Relaxed structures from a DFT study of S on As's site at the Ga core of the 90° Shockley partial in GaAs (F-43m)

They can include metastable forms and reference structures, such as a clean host or a free molecule. Learned potentials proposed many of the starting structures, and made any amorphous part.

The defect in the dipole's cell (As287Ga288S, net moment 1 μB), relaxed in r2SCAN:
576
Lattice="19.6274 -19.6999 0.0151 21.968 19.6999 -0.0305 0 0 16.0337" pbc="T T T"
As 20.433 -16.822 0.014
Ga 22.719 -15.993 0.021
As 15.678 -13.531 0.014
As 22.624 -13.538 0.007
Ga 17.997 -12.709 0.015
As 10.98 -10.25 0.023
As 17.968 -10.249 0.01
Ga 20.288 -9.433 0.007
As 20.324 -6.975 0.007
Ga 22.642 -6.152 0.002
Ga 29.503 -6.203 0.012
Ga 8.591 -6.122 0.018
Ga 15.705 -6.139 0.002
As 29.553 -3.752 0.002
As 22.762 -3.694 0.001
As 8.506 -3.648 0.038
Ga 3.812 -2.87 0.034
Ga 18.193 -2.867 0.001
As 18.529 -0.423 0
Ga 1.13 0.424 0.019
As 35.444 2.824 0.007
As 21.142 2.871 -0.004
As 14.353 2.995 -0.01
Ga 16.639 3.749 -0.001
Ga 23.476 3.705 -0.006
Ga 37.751 3.709 -0.006
As 30.601 6.102 0.025
As 16.709 6.184 0.002
As 23.584 6.162 -0.003
Ga 19.004 6.991 -0.004
Ga 25.915 6.973 0.001
Ga 32.937 6.956 0.001
As 19.024 9.438 0
As 25.948 9.437 -0.001
Ga 14.43 10.205 0.018
Ga 21.322 10.265 -0.007
Ga 28.274 10.256 0.009
As 21.284 12.72 -0.01
As 28.246 12.726 -0.002
Ga 16.686 13.472 -0.012
Ga 23.586 13.543 -0.009
As 23.478 15.999 -0.017
Ga 18.847 16.801 -0.018
As 3.491 -0.416 0.084
Ga 7.929 0.407 0.075
Ga 30.59 3.611 0.072
As 14.404 12.642 0.054
Ga 31.859 -3.01 0.178
Ga 13.876 0.613 0.262
As 32.402 -0.631 0.65
Ga 11.632 0.613 1.312
As 34.71 -0.595 1.782
Ga 12.18 -6.053 1.946
As 12.243 -3.569 1.86
As 28.776 -0.469 1.945
Ga 24.318 0.423 1.941
As 10.964 2.932 1.897
Ga 8.705 7.012 1.944
As 16.981 -16.818 2.017
Ga 19.281 -15.984 2.022
As 19.169 -13.532 2.015
As 26.049 -13.513 1.984
Ga 14.468 -12.745 2.02
Ga 21.473 -12.713 2.011
As 14.465 -10.261 2.012
As 21.44 -10.259 2.007
As 28.307 -10.259 1.985
Ga 30.617 -9.504 1.997
Ga 9.815 -9.388 2.03
Ga 16.8 -9.432 2.016
Ga 23.742 -9.432 2.006
As 30.608 -7.079 2.002
As 16.84 -6.964 2.02
As 23.77 -6.982 2.004
As 9.827 -6.89 2.019
Ga 19.178 -6.152 2.012
Ga 26.075 -6.172 1.998
As 5.022 -3.678 2.039
As 19.305 -3.692 2.018
As 26.167 -3.717 1.996
Ga 35.111 -3.008 2.004
Ga 21.643 -2.858 2.002
Ga 28.473 -2.925 2.005
Ga 14.69 -2.806 1.979
As 21.962 -0.41 1.99
Ga 17.495 0.413 2.029
Ga 39.286 0.429 1.978
As 4.232 2.875 2.009
As 17.715 2.869 2.002
As 24.637 2.871 1.989
Ga 34.155 3.567 2.012
Ga 6.486 3.746 1.964
Ga 20.021 3.699 2.003
Ga 27.013 3.665 1.998
Ga 13.211 3.821 1.968
As 27.089 6.138 2
As 34.101 6.073 1.997
As 13.27 6.238 1.999
As 20.128 6.154 2.001
Ga 29.438 6.94 2.036
Ga 15.576 6.986 2.006
Ga 22.437 6.985 2.002
As 15.582 9.42 2.019
As 22.472 9.443 2.001
As 29.463 9.432 2.013
Ga 17.871 10.244 2.004
Ga 24.787 10.267 2.002
As 17.832 12.691 2.003
As 24.76 12.729 1.999
Ga 20.117 13.525 1.996
Ga 27.076 13.559 2.009
As 20.008 15.978 1.985
Ga 22.286 16.817 1.985
As 21.983 19.276 1.982
Ga 32.894 -6.295 2.098
Ga 7.334 -2.799 2.087
As 15.2 -0.395 2.055
Ga 4.646 0.435 2.087
As 31.71 2.764 2.119
As 32.863 -3.87 2.199
As 7.019 -0.346 2.2
Ga 31.045 0.375 2.403
As 11.752 -0.363 3.636
Ga 11.19 -2.749 3.918
As 38.114 -0.428 3.936
Ga 27.654 0.394 3.919
Ga 35.729 0.408 3.884
Ga 9.856 3.807 3.928
As 9.848 6.235 3.94
As 20.436 -16.823 4.025
Ga 22.722 -15.989 4.031
As 15.676 -13.541 4.018
As 22.618 -13.541 4.016
Ga 17.996 -12.716 4.017
Ga 24.911 -12.724 4.005
As 10.98 -10.259 4.028
As 17.971 -10.257 4.015
As 24.868 -10.278 4.005
Ga 27.162 -9.475 3.995
Ga 13.303 -9.388 4.008
Ga 20.289 -9.439 4.011
As 20.327 -6.982 4.01
As 27.161 -7.043 4.002
As 13.323 -6.897 3.986
Ga 29.47 -6.324 4.004
Ga 22.642 -6.153 4.006
Ga 15.68 -6.108 4.022
Ga 8.67 -6.004 4.033
As 29.466 -3.911 3.993
As 36.238 -3.762 4.026
As 22.76 -3.699 4.003
As 15.776 -3.642 4.031
As 8.7 -3.494 4.041
Ga 3.779 -2.881 4.029
Ga 25.077 -2.876 3.998
Ga 18.16 -2.848 4.018
As 3.445 -0.425 4.027
As 25.347 -0.423 3.978
Ga 1.127 0.423 4.005
Ga 14.052 0.4 4.046
Ga 20.862 0.42 4.024
As 28.151 2.824 4.024
As 14.284 2.871 3.955
As 21.153 2.871 4.003
As 35.419 2.855 4.002
As 7.573 2.998 3.991
Ga 16.581 3.685 4
Ga 23.488 3.7 3.996
Ga 37.749 3.699 3.985
As 16.682 6.139 4.008
As 23.596 6.163 4
Ga 32.939 6.943 4.008
Ga 12.139 7.021 4.001
Ga 18.982 6.962 4.004
Ga 25.928 6.984 4.002
As 12.131 9.445 4.005
As 19.011 9.414 4.004
As 25.97 9.456 4.002
Ga 14.441 10.199 4.031
Ga 21.308 10.249 4.005
Ga 28.3 10.295 4.011
As 21.27 12.705 4.001
As 28.306 12.782 4.003
Ga 16.688 13.49 4.014
Ga 23.57 13.529 4
As 23.454 15.984 3.992
Ga 18.855 16.819 3.985
As 18.512 -0.405 4.075
Ga 30.576 3.603 4.118
As 30.596 6.094 4.066
As 14.423 12.626 4.065
Ga 31.686 -3.038 4.199
Ga 8.077 0.616 4.297
As 31.179 -0.642 4.699
Ga 10.314 0.603 5.331
As 28.868 -0.612 5.78
As 34.8 -0.469 5.937
Ga 39.265 0.419 5.95
As 10.942 2.925 5.905
As 16.957 -16.824 6.025
Ga 19.264 -15.994 6.026
As 19.16 -13.539 6.025
As 26.046 -13.504 6.024
Ga 14.505 -12.703 6.023
Ga 21.465 -12.719 6.021
As 21.431 -10.265 6.018
As 28.311 -10.257 5.998
As 14.483 -10.233 6.009
Ga 30.613 -9.478 6.025
Ga 9.816 -9.395 6.032
Ga 16.814 -9.423 6.017
Ga 23.734 -9.444 6.008
As 30.606 -7.051 6.031
As 16.853 -6.963 6.011
As 23.757 -6.995 6.011
As 9.827 -6.901 6.032
Ga 19.187 -6.151 6.014
Ga 26.063 -6.2 6.008
Ga 12.174 -6.052 6.01
As 26.132 -3.755 6.009
As 5 -3.703 6.019
As 19.315 -3.697 6.009
As 12.228 -3.564 6.008
Ga 28.43 -3.012 5.978
Ga 21.652 -2.864 6.009
Ga 35.08 -2.931 6.013
Ga 7.301 -2.81 6.02
As 21.978 -0.417 6.018
Ga 24.3 0.434 6
As 4.231 2.878 6.017
As 17.694 2.865 6.01
As 24.621 2.88 6.008
Ga 13.234 3.718 5.969
Ga 20.014 3.687 6.004
Ga 26.982 3.694 6.002
Ga 34.233 3.686 6.039
Ga 6.493 3.758 6.019
As 20.123 6.147 6.008
As 13.258 6.165 5.988
As 27.078 6.157 6.013
As 34.152 6.153 6.014
Ga 8.71 7.007 5.96
Ga 15.558 6.961 6.013
Ga 22.435 6.974 6.004
Ga 29.423 6.967 6.044
As 15.576 9.401 6.031
As 22.469 9.433 6.006
As 29.457 9.447 6.021
Ga 17.869 10.225 6.009
Ga 24.783 10.253 6.005
As 17.838 12.67 6.007
As 24.75 12.713 6.001
Ga 20.115 13.529 6.003
Ga 27.064 13.542 5.999
As 20.007 15.986 5.994
Ga 22.286 16.825 5.996
As 21.99 19.285 5.981
Ga 32.902 -6.282 6.078
As 32.868 -3.853 6.143
Ga 14.641 -2.779 6.058
As 6.751 -0.4 6.101
Ga 4.472 0.418 6.061
Ga 17.321 0.421 6.072
As 31.907 2.819 6.133
As 14.926 -0.33 6.197
Ga 32.54 0.424 6.412
As 10.197 -0.388 7.639
Ga 10.816 -2.774 7.916
As 25.486 -0.422 7.948
Ga 27.879 0.409 7.892
Ga 35.925 0.38 7.917
Ga 9.873 3.779 7.922
As 20.428 -16.824 8.032
Ga 22.713 -15.99 8.024
As 15.678 -13.531 8.031
As 22.622 -13.536 8.025
Ga 17.998 -12.709 8.031
Ga 24.904 -12.679 8.015
As 10.978 -10.248 8.043
As 17.968 -10.249 8.027
As 24.879 -10.237 8.015
Ga 13.312 -9.414 8.018
Ga 20.288 -9.433 8.024
Ga 27.183 -9.437 8.003
As 20.324 -6.975 8.023
As 27.2 -6.993 8.013
As 13.353 -6.94 7.994
Ga 22.642 -6.153 8.018
Ga 29.504 -6.202 8.029
Ga 8.593 -6.117 8.036
Ga 15.703 -6.138 8.019
As 29.554 -3.751 8.019
As 36.227 -3.786 8.003
As 8.505 -3.659 8.035
As 15.83 -3.682 8.012
As 22.762 -3.694 8.017
Ga 3.806 -2.869 8.031
Ga 18.191 -2.867 8.018
Ga 25.083 -2.864 8.009
As 18.527 -0.422 8.019
As 38.234 -0.433 7.985
Ga 1.114 0.42 8.048
Ga 20.85 0.421 8.004
As 35.444 2.824 8.025
As 7.63 2.882 7.999
As 21.141 2.87 8.013
As 28.184 2.852 7.984
As 14.359 3.002 8.006
Ga 23.475 3.704 8.011
Ga 37.751 3.709 8.012
Ga 16.643 3.753 8.015
As 30.601 6.102 8.042
As 9.842 6.209 7.958
As 16.711 6.187 8.019
As 23.583 6.16 8.014
Ga 12.141 6.986 7.989
Ga 19.005 6.992 8.013
Ga 25.914 6.972 8.018
Ga 32.937 6.958 8.019
As 12.135 9.414 7.999
As 19.023 9.438 8.017
As 25.947 9.435 8.015
Ga 14.433 10.209 8.035
Ga 21.321 10.263 8.01
Ga 28.273 10.256 8.026
As 21.281 12.718 8.008
As 28.247 12.722 8.011
Ga 16.687 13.473 8.005
Ga 23.581 13.54 8.005
As 23.473 15.996 7.999
Ga 18.848 16.803 8
As 3.453 -0.418 8.1
Ga 7.916 0.407 8.083
Ga 30.59 3.612 8.089
As 14.406 12.645 8.071
Ga 31.862 -3.01 8.196
Ga 13.89 0.621 8.285
As 32.406 -0.63 8.668
Ga 11.644 0.621 9.309
As 34.711 -0.597 9.798
As 12.241 -3.564 9.871
As 10.97 2.938 9.907
As 16.981 -16.818 10.037
Ga 19.281 -15.984 10.037
As 19.169 -13.532 10.033
As 26.047 -13.506 10.004
Ga 14.468 -12.745 10.036
Ga 21.473 -12.713 10.027
As 14.466 -10.26 10.029
As 21.44 -10.259 10.025
As 28.308 -10.258 10.003
Ga 30.618 -9.504 10.014
Ga 16.8 -9.432 10.033
Ga 23.741 -9.431 10.022
As 30.608 -7.079 10.019
As 16.84 -6.964 10.037
As 23.77 -6.981 10.021
As 9.827 -6.886 10.039
Ga 19.178 -6.152 10.029
Ga 26.076 -6.172 10.015
Ga 12.18 -6.047 9.965
As 5.023 -3.677 10.04
As 19.305 -3.692 10.034
As 26.168 -3.717 10.013
Ga 35.111 -3.009 10.022
Ga 21.643 -2.858 10.019
Ga 28.473 -2.925 10.022
Ga 14.688 -2.807 9.997
As 28.777 -0.469 9.962
As 21.962 -0.41 10.007
Ga 24.319 0.423 9.958
Ga 39.285 0.429 10.008
As 4.234 2.879 10.012
As 17.716 2.869 10.02
As 24.637 2.871 10.006
Ga 34.154 3.567 10.029
Ga 20.021 3.699 10.02
Ga 27.014 3.666 10.015
Ga 6.487 3.756 9.971
Ga 13.215 3.827 9.983
As 27.089 6.139 10.018
As 34.101 6.073 10.014
As 13.272 6.242 10.014
As 20.128 6.154 10.018
Ga 8.705 7.013 9.958
Ga 15.578 6.988 10.023
Ga 22.438 6.985 10.019
As 15.583 9.422 10.036
As 22.472 9.444 10.017
As 29.463 9.433 10.03
Ga 17.872 10.245 10.022
Ga 24.787 10.267 10.018
As 17.833 12.692 10.021
As 24.76 12.729 10.013
Ga 20.118 13.526 10.013
Ga 27.076 13.561 10.016
As 20.008 15.979 10.003
Ga 22.286 16.818 10
As 21.982 19.277 10.019
Ga 9.815 -9.385 10.052
Ga 32.894 -6.295 10.115
Ga 7.335 -2.798 10.07
As 15.202 -0.397 10.08
Ga 4.646 0.438 10.072
Ga 17.495 0.413 10.051
As 31.71 2.764 10.137
Ga 29.438 6.941 10.054
As 32.863 -3.87 10.217
As 7.017 -0.348 10.232
Ga 31.047 0.375 10.42
As 11.737 -0.346 11.65
Ga 11.208 -2.736 11.932
Ga 27.654 0.394 11.936
Ga 35.722 0.408 11.904
Ga 9.852 3.793 11.934
As 20.44 -16.822 12.042
Ga 22.727 -15.992 12.033
As 15.676 -13.541 12.036
As 22.619 -13.543 12.034
Ga 17.996 -12.716 12.034
Ga 24.908 -12.717 12.019
As 10.981 -10.26 12.045
As 17.971 -10.257 12.032
As 24.867 -10.273 12.023
Ga 27.163 -9.474 12.012
Ga 13.304 -9.388 12.024
Ga 20.29 -9.439 12.029
As 20.328 -6.983 12.027
As 27.161 -7.043 12.019
As 13.325 -6.897 12.002
Ga 29.47 -6.324 12.021
Ga 22.642 -6.153 12.023
Ga 15.683 -6.109 12.039
As 29.465 -3.911 12.01
As 36.237 -3.764 12.044
As 22.761 -3.699 12.019
As 15.779 -3.643 12.047
As 8.703 -3.465 12.041
Ga 3.786 -2.879 12.025
Ga 25.077 -2.875 12.014
Ga 18.162 -2.849 12.035
As 3.484 -0.421 12.044
As 25.348 -0.423 11.995
As 38.106 -0.43 11.958
Ga 1.144 0.427 12.035
Ga 20.865 0.421 12.042
As 28.151 2.824 12.04
As 14.285 2.875 11.97
As 21.154 2.872 12.021
As 35.419 2.855 12.02
As 7.56 2.981 12.004
Ga 16.584 3.687 12.017
Ga 23.489 3.702 12.014
Ga 37.749 3.699 12.003
As 16.682 6.14 12.025
As 9.842 6.224 11.954
As 23.598 6.165 12.018
Ga 32.939 6.943 12.026
Ga 12.135 7.014 12.016
Ga 18.983 6.964 12.021
Ga 25.929 6.987 12.019
As 12.128 9.44 12.022
As 19.013 9.416 12.022
As 25.971 9.459 12.018
Ga 14.439 10.196 12.048
Ga 21.311 10.252 12.021
Ga 28.302 10.297 12.027
As 21.275 12.708 12.018
As 28.308 12.789 12.016
Ga 16.687 13.488 12.031
Ga 23.575 13.533 12.013
As 23.46 15.989 12.007
Ga 18.854 16.818 12.002
Ga 8.669 -5.999 12.054
As 18.515 -0.406 12.094
Ga 14.046 0.407 12.064
Ga 30.576 3.603 12.135
As 30.597 6.094 12.083
As 14.422 12.624 12.082
Ga 31.685 -3.038 12.216
Ga 8.092 0.591 12.3
As 31.177 -0.643 12.715
Ga 10.32 0.592 13.376
As 28.867 -0.613 13.797
As 10.933 2.92 13.919
As 16.961 -16.823 14.042
Ga 19.268 -15.992 14.043
As 19.16 -13.538 14.042
As 26.046 -13.494 14.04
Ga 14.505 -12.703 14.039
Ga 21.466 -12.721 14.038
As 21.431 -10.266 14.036
As 28.311 -10.259 14.015
As 14.484 -10.234 14.025
Ga 30.613 -9.479 14.042
Ga 9.817 -9.395 14.049
Ga 16.815 -9.423 14.034
Ga 23.733 -9.442 14.026
As 30.605 -7.052 14.048
As 16.855 -6.964 14.028
As 23.756 -6.994 14.029
As 9.829 -6.897 14.049
Ga 19.189 -6.152 14.031
Ga 26.062 -6.2 14.025
Ga 12.178 -6.055 14.026
As 26.131 -3.755 14.026
As 4.999 -3.671 14.036
As 19.317 -3.697 14.026
As 12.233 -3.565 14.021
Ga 28.429 -3.012 13.995
Ga 7.32 -2.865 14.036
Ga 21.654 -2.864 14.026
Ga 35.078 -2.932 14.03
As 34.793 -0.47 13.954
As 21.981 -0.418 14.035
Ga 24.302 0.434 14.017
Ga 39.264 0.421 13.966
As 4.245 2.89 14.033
As 17.695 2.867 14.028
As 24.622 2.881 14.025
Ga 13.233 3.711 13.985
Ga 20.016 3.69 14.021
Ga 26.982 3.694 14.019
Ga 6.503 3.775 14.025
As 20.126 6.15 14.025
As 13.253 6.159 14.005
As 27.079 6.158 14.029
As 34.153 6.152 14.03
Ga 8.714 7.005 13.976
Ga 15.554 6.958 14.03
Ga 22.439 6.979 14.021
As 15.574 9.398 14.048
As 22.475 9.441 14.023
As 29.458 9.448 14.038
Ga 17.868 10.224 14.026
Ga 24.792 10.264 14.022
As 17.838 12.67 14.024
As 24.763 12.731 14.017
Ga 20.117 13.529 14.02
Ga 27.082 13.554 14.016
As 20.011 15.986 14.011
Ga 22.291 16.825 14.012
As 21.994 19.285 13.998
Ga 32.901 -6.284 14.095
Ga 14.648 -2.779 14.074
S 6.742 -0.404 14.144
Ga 4.478 0.438 14.081
Ga 17.322 0.423 14.089
As 31.906 2.819 14.15
Ga 34.232 3.686 14.055
Ga 29.424 6.967 14.061
As 32.866 -3.855 14.16
As 14.924 -0.329 14.211
Ga 32.534 0.424 14.43
As 10.188 -0.406 15.65
Ga 10.831 -2.796 15.936
Ga 27.879 0.409 15.909
Ga 35.92 0.38 15.932
Ga 9.871 3.765 15.942
Ga 24.904 -12.678 16.035
As 24.879 -10.237 16.032
Ga 13.313 -9.416 16.034
Ga 27.183 -9.438 16.019
As 27.2 -6.994 16.03
As 13.355 -6.942 16.01
As 36.226 -3.788 16.019
As 15.832 -3.683 16.03
Ga 25.083 -2.864 16.026
As 25.487 -0.422 15.965
As 38.228 -0.435 15.996
Ga 20.852 0.422 16.019
As 7.618 2.868 16
As 28.183 2.852 16.001
As 9.837 6.198 15.976
Ga 12.137 6.978 16.007
As 12.132 9.408 16.016
